Relaxed structures: F-43m CuBr(110) on Pm-3m BaSnO3(100)

3 cells of CuBr(110) on 4 of BaSnO3(100), with [001] along [011]; the film is strained by +3.7% and −2.2% in the plane and −1.3% along its normal. The learned potential PET-MAD placed the film on the substrate, for up to three pairs of terminations. DFT then relaxed up to 6 Å on each side of the interface, with the rest of the substrate held and the rest of the film rigid, and the same atoms of each slab alone.

The interface (20 Ba, 36 Br, 36 Cu, 60 O and 20 Sn atoms), relaxed in r2SCAN+rVV10:
172
Lattice="4.1233 4.1233 0 -8.2465 8.2465 0 0 0 56" pbc="T T F"
O 2.059 2.06 6.685
O -2.065 6.183 6.685
O 2.059 6.183 6.685
O -2.065 10.307 6.685
Ba -4.122 4.122 6.809
Ba 0.001 4.122 6.809
Ba -8.245 8.245 6.809
Ba -4.122 8.245 6.809
O 0 2.06 8.745
Sn 2.06 2.059 8.724
O -2.061 4.122 8.746
O 2.062 4.122 8.746
O -4.123 6.183 8.745
Sn -2.063 6.183 8.724
O 0 6.183 8.745
Sn 2.061 6.183 8.724
O -6.184 8.245 8.746
O -2.061 8.245 8.746
O -4.123 10.306 8.745
Sn -2.063 10.306 8.724
O -2.063 2.062 10.795
O 2.061 2.062 10.795
Ba -0.003 4.12 10.824
Ba 4.121 4.12 10.824
O -6.186 6.185 10.795
O -2.063 6.185 10.795
Ba -4.126 8.244 10.824
Ba -0.002 8.244 10.824
Sn -2.062 2.062 12.858
O 0 2.062 12.858
Sn 2.062 2.062 12.858
O -2.062 4.123 12.858
O 2.062 4.123 12.858
Sn -6.185 6.185 12.858
O -4.123 6.185 12.858
Sn -2.062 6.185 12.858
O 0 6.185 12.858
O -6.185 8.246 12.858
O -2.062 8.246 12.858
O -4.123 10.308 12.858
Ba 0 0 14.92
O -2.062 2.062 14.92
O 2.062 2.062 14.92
Ba -4.123 4.123 14.92
Ba 0 4.123 14.92
O -6.185 6.185 14.92
O -2.062 6.185 14.92
Ba -4.123 8.246 14.92
Sn -2.062 2.062 16.981
O 0 2.062 16.981
Sn 2.062 2.062 16.981
O -2.062 4.123 16.981
O 2.062 4.123 16.981
Sn -6.185 6.185 16.981
O -4.123 6.185 16.981
Sn -2.062 6.185 16.981
O 0 6.185 16.981
O -6.185 8.246 16.981
O -2.062 8.246 16.981
O -4.123 10.308 16.981
Ba 0 0 19.043
O -2.062 2.062 19.043
O 2.062 2.062 19.043
Ba -4.123 4.123 19.043
Ba 0 4.123 19.043
O -6.185 6.185 19.043
O -2.062 6.185 19.043
Ba -4.123 8.246 19.043
O 0.007 6.19 21.045
O -2.057 8.253 21.045
Sn 2.068 2.068 21.125
O -2.051 4.123 21.129
O 2.063 4.12 21.081
O -4.124 6.195 21.129
Sn -2.052 6.194 21.077
Sn 2.061 6.178 21.106
O -4.127 10.31 21.081
Sn -2.068 10.307 21.106
O 0.005 2.058 21.169
O -6.188 8.252 21.169
Ba -4.117 4.13 23.106
O -1.969 6.277 23.103
O 2.158 2.158 23.232
Ba 0.026 4.119 23.179
Ba 4.11 4.11 23.213
O 1.968 6.102 23.174
Ba -4.127 8.272 23.179
O -2.145 10.214 23.174
O -0.034 2.07 25.034
O -2.051 4.172 25.021
O -4.074 6.197 25.021
O -6.177 8.212 25.034
Sn -2.072 6.174 25.104
Sn -2.045 2.136 25.224
Sn -6.11 6.202 25.224
Sn 1.982 1.982 25.298
O -0.02 6.338 25.319
O -1.906 8.226 25.319
O 1.974 4.178 25.435
O -4.068 10.219 25.435
Cu -0.333 7.912 26.638
Cu 1.995 3.889 27.333
Cu -4.355 10.241 27.333
Br 0.32 0.319 27.845
Br -2.546 2.778 27.897
Br -5.467 5.7 27.897
Br -1.772 6.472 29.417
Br 1.004 3.658 29.508
Cu -1.397 4.116 29.533
Cu -4.128 6.847 29.533
Br -4.585 9.249 29.509
Cu -7.002 9.485 29.819
Cu 1.938 4.806 31.433
Cu -0.797 7.446 31.384
Cu -3.437 10.182 31.434
Br -2.46 3.08 31.522
Br -5.163 5.783 31.522
Br -8.038 8.453 31.677
Br 1.008 3.753 33.46
Cu -1.405 4.086 33.46
Br -1.741 6.501 33.46
Cu -4.154 6.834 33.46
Br -4.489 9.25 33.46
Cu -6.902 9.583 33.46
Br -2.428 3.065 35.422
Cu 2.031 4.773 35.422
Br -5.177 5.814 35.422
Cu -0.717 7.522 35.422
Br -7.926 8.563 35.422
Cu -3.466 10.271 35.422
Br 1.008 3.753 37.384
Cu -1.405 4.086 37.385
Br -1.741 6.501 37.384
Cu -4.154 6.834 37.385
Br -4.489 9.25 37.384
Cu -6.902 9.583 37.385
Br -2.428 3.065 39.347
Cu 2.031 4.773 39.347
Br -5.177 5.814 39.347
Cu -0.717 7.522 39.347
Br -7.926 8.563 39.347
Cu -3.466 10.271 39.347
Br 1.008 3.753 41.309
Cu -1.405 4.086 41.309
Br -1.741 6.501 41.309
Cu -4.154 6.834 41.309
Br -4.489 9.25 41.309
Cu -6.902 9.583 41.309
Br -2.428 3.065 43.272
Cu 2.031 4.773 43.272
Br -5.177 5.814 43.272
Cu -0.717 7.522 43.272
Br -7.926 8.563 43.272
Cu -3.466 10.271 43.272
Br 0.893 3.635 45.084
Br -1.855 6.384 45.084
Br -4.604 9.133 45.084
Cu -1.499 3.988 45.478
Cu -4.247 6.737 45.478
Cu -6.996 9.486 45.478
Br -2.688 2.802 47.167
Br -5.437 5.551 47.167
Br -8.186 8.3 47.167
Cu 1.641 4.381 47.257
Cu -1.108 7.13 47.257
Cu -3.857 9.879 47.257
Cu -1.034 4.429 47.998
Cu -3.783 7.178 47.998
Cu -6.532 9.927 47.998
Br 0.786 3.505 49.274
Br -1.963 6.253 49.274
Br -4.712 9.002 49.274

The strained slab of F-43m CuBr(110) alone (36 Br and 36 Cu atoms), relaxed in r2SCAN+rVV10:
72
Lattice="4.1233 4.1233 0 -8.2465 8.2465 0 0 0 35.84" pbc="T T F"
Br -2.626 2.834 7.027
Br -5.368 5.595 7.009
Br -8.113 8.348 7.006
Cu 2.416 5.109 8.271
Cu -0.316 7.904 8.295
Cu -3.072 10.636 8.283
Cu 0.95 0.975 9.036
Cu -1.803 3.764 9.035
Cu -4.563 6.485 9.04
Br 0.746 3.523 9.132
Br -1.997 6.291 9.121
Br -4.743 9.026 9.125
Cu 1.966 4.705 10.8
Cu -0.775 7.453 10.799
Cu -3.531 10.206 10.8
Br 0.226 0.225 11.211
Br -2.518 2.974 11.206
Br -5.27 5.722 11.213
Br 1.033 3.78 13.02
Cu -1.379 4.113 13.02
Br -1.716 6.528 13.02
Cu -4.128 6.861 13.02
Br -4.464 9.277 13.02
Cu -6.877 9.61 13.02
Br -2.403 3.092 14.982
Cu 2.057 4.8 14.982
Br -5.152 5.841 14.982
Cu -0.692 7.549 14.982
Br -7.9 8.59 14.982
Cu -3.441 10.297 14.982
Br 1.033 3.78 16.945
Cu -1.379 4.113 16.945
Br -1.716 6.528 16.945
Cu -4.128 6.861 16.945
Br -4.464 9.277 16.945
Cu -6.877 9.61 16.945
Br -2.403 3.092 18.907
Cu 2.057 4.8 18.907
Br -5.152 5.841 18.907
Cu -0.692 7.549 18.907
Br -7.9 8.59 18.907
Cu -3.441 10.297 18.907
Br 1.033 3.78 20.869
Cu -1.379 4.113 20.869
Br -1.716 6.528 20.869
Cu -4.128 6.861 20.869
Br -4.464 9.277 20.869
Cu -6.877 9.61 20.869
Br -2.403 3.092 22.832
Cu 2.057 4.8 22.832
Br -5.152 5.841 22.832
Cu -0.692 7.549 22.832
Br -7.9 8.59 22.832
Cu -3.441 10.297 22.832
Br 0.919 3.662 24.644
Br -1.83 6.411 24.644
Br -4.579 9.16 24.644
Cu -1.474 4.015 25.038
Cu -4.222 6.764 25.038
Cu -6.971 9.513 25.038
Br -2.663 2.829 26.727
Br -5.412 5.578 26.727
Br -8.161 8.327 26.727
Cu 1.666 4.408 26.817
Cu -1.083 7.157 26.817
Cu -3.832 9.906 26.817
Cu -1.009 4.456 27.559
Cu -3.758 7.205 27.559
Cu -6.507 9.954 27.559
Br 0.811 3.532 28.834
Br -1.938 6.28 28.834
Br -4.687 9.029 28.834

The interface (20 Ba, 36 Br, 36 Cu, 60 O and 20 Sn atoms), relaxed in r2SCAN+rVV10:
172
Lattice="4.1233 4.1233 0 -8.2465 8.2465 0 0 0 57.6" pbc="T T F"
O -0.001 2.059 7.229
Sn 2.06 2.06 7.247
O -2.059 4.122 7.229
O 2.064 4.122 7.229
O -4.124 6.182 7.229
Sn -2.063 6.184 7.247
O -0.001 6.182 7.229
Sn 2.06 6.184 7.247
O -6.182 8.245 7.229
O -2.059 8.245 7.229
O -4.124 10.306 7.229
Sn -2.063 10.307 7.247
Ba -0.002 4.12 9.22
Ba -4.125 8.243 9.22
Ba -0.002 8.243 9.22
Ba -4.125 12.366 9.22
O 2.062 2.061 9.274
O -2.062 6.184 9.274
O 2.062 6.184 9.274
O -2.062 10.307 9.274
O 0.001 2.061 11.329
O -2.059 4.122 11.33
O 2.064 4.122 11.33
O -4.122 6.184 11.329
Sn -2.061 6.183 11.335
O 0.001 6.184 11.329
Sn 2.062 6.183 11.335
O -6.183 8.245 11.33
O -2.059 8.245 11.33
Sn -6.184 10.306 11.335
O -4.123 10.308 11.329
Sn -2.061 10.306 11.335
Ba 0 0 13.39
O -2.062 2.062 13.39
O 2.062 2.062 13.39
Ba -4.123 4.123 13.39
Ba 0 4.123 13.39
O -6.185 6.185 13.39
O -2.062 6.185 13.39
Ba -4.123 8.246 13.39
Sn -2.062 2.062 15.452
O 0 2.062 15.452
Sn 2.062 2.062 15.452
O -2.062 4.123 15.452
O 2.062 4.123 15.452
Sn -6.185 6.185 15.452
O -4.123 6.185 15.452
Sn -2.062 6.185 15.452
O 0 6.185 15.452
O -6.185 8.246 15.452
O -2.062 8.246 15.452
O -4.123 10.308 15.452
Ba 0 0 17.513
O -2.062 2.062 17.513
O 2.062 2.062 17.513
Ba -4.123 4.123 17.513
Ba 0 4.123 17.513
O -6.185 6.185 17.513
O -2.062 6.185 17.513
Ba -4.123 8.246 17.513
Sn -2.062 2.062 19.575
O 0 2.062 19.575
Sn 2.062 2.062 19.575
O -2.062 4.123 19.575
O 2.062 4.123 19.575
Sn -6.185 6.185 19.575
O -4.123 6.185 19.575
Sn -2.062 6.185 19.575
O 0 6.185 19.575
O -6.185 8.246 19.575
O -2.062 8.246 19.575
O -4.123 10.308 19.575
O -2.032 2.063 21.638
O 2.005 2.086 21.649
Ba -4.121 4.122 21.619
Ba 0 4.123 21.62
Ba 4.122 4.123 21.62
O -2.056 6.148 21.637
O -6.165 6.192 21.611
Ba -4.126 8.245 21.617
O -2.057 8.242 23.622
O -4.123 10.307 23.601
Sn 2.061 2.063 23.728
O -2.056 4.103 23.748
O 2.057 4.144 23.743
O -4.122 6.181 23.679
Sn -2.059 6.187 23.709
O 0.018 6.173 23.675
Sn 2.059 6.185 23.709
O -6.19 8.242 23.659
Sn -2.06 10.297 23.664
O -0.026 2.066 23.816
Ba -4.109 8.249 25.647
Ba -4.013 12.234 25.648
Ba -0.006 4.189 25.675
O -2.039 6.237 25.721
Ba -0.068 8.307 25.685
O -6.079 10.281 25.735
O -2.115 10.274 25.685
O 1.844 6.204 25.833
Cu -1.575 1.956 27.507
Br -5.463 6.802 28.624
Br 0.232 1.403 28.841
Br -2.538 4.137 28.769
Cu -3.353 11.595 29.741
Cu -4.528 4.954 29.861
Br 1.081 4.991 30.416
Br -1.915 7.361 30.645
Cu -4.348 7.524 30.605
Cu -1.224 4.608 30.733
Br -4.846 10.07 30.698
Cu 0.697 2.734 30.867
Cu -3.624 11.286 32.34
Cu -0.843 8.613 32.368
Cu 1.901 5.854 32.487
Br 0.196 1.337 32.718
Br -2.542 4.151 32.689
Br -5.337 6.871 32.726
Cu 1.305 2.484 34.555
Br 0.969 4.9 34.555
Cu -1.444 5.233 34.555
Br -1.78 7.649 34.555
Cu -4.192 7.982 34.555
Br -4.529 10.398 34.555
Br 0.282 1.464 36.517
Br -2.467 4.213 36.517
Cu 1.992 5.92 36.517
Br -5.216 6.962 36.517
Cu -0.757 8.669 36.517
Cu -3.505 11.418 36.517
Cu 1.305 2.484 38.48
Br 0.969 4.9 38.48
Cu -1.444 5.233 38.48
Br -1.78 7.649 38.48
Cu -4.192 7.982 38.48
Br -4.529 10.398 38.48
Br 0.282 1.464 40.442
Br -2.467 4.213 40.442
Cu 1.992 5.92 40.442
Br -5.216 6.962 40.442
Cu -0.757 8.669 40.442
Cu -3.505 11.418 40.442
Cu 1.305 2.484 42.404
Br 0.969 4.9 42.404
Cu -1.444 5.233 42.404
Br -1.78 7.649 42.404
Cu -4.192 7.982 42.404
Br -4.529 10.398 42.404
Br 0.282 1.464 44.367
Br -2.467 4.213 44.367
Cu 1.992 5.92 44.367
Br -5.216 6.962 44.367
Cu -0.757 8.669 44.367
Cu -3.505 11.418 44.367
Br 0.854 4.783 46.179
Br -1.894 7.532 46.179
Br -4.643 10.281 46.179
Cu 1.211 2.387 46.573
Cu -1.538 5.136 46.573
Cu -4.287 7.885 46.573
Br 0.022 1.201 48.262
Br -2.727 3.95 48.262
Br -5.476 6.699 48.262
Cu 1.602 5.529 48.352
Cu -1.147 8.277 48.352
Cu -3.896 11.026 48.352
Cu 1.676 2.828 49.094
Cu -1.073 5.577 49.094
Cu -3.822 8.326 49.094
Br 0.747 4.652 50.369
Br -2.002 7.401 50.369
Br -4.751 10.15 50.369
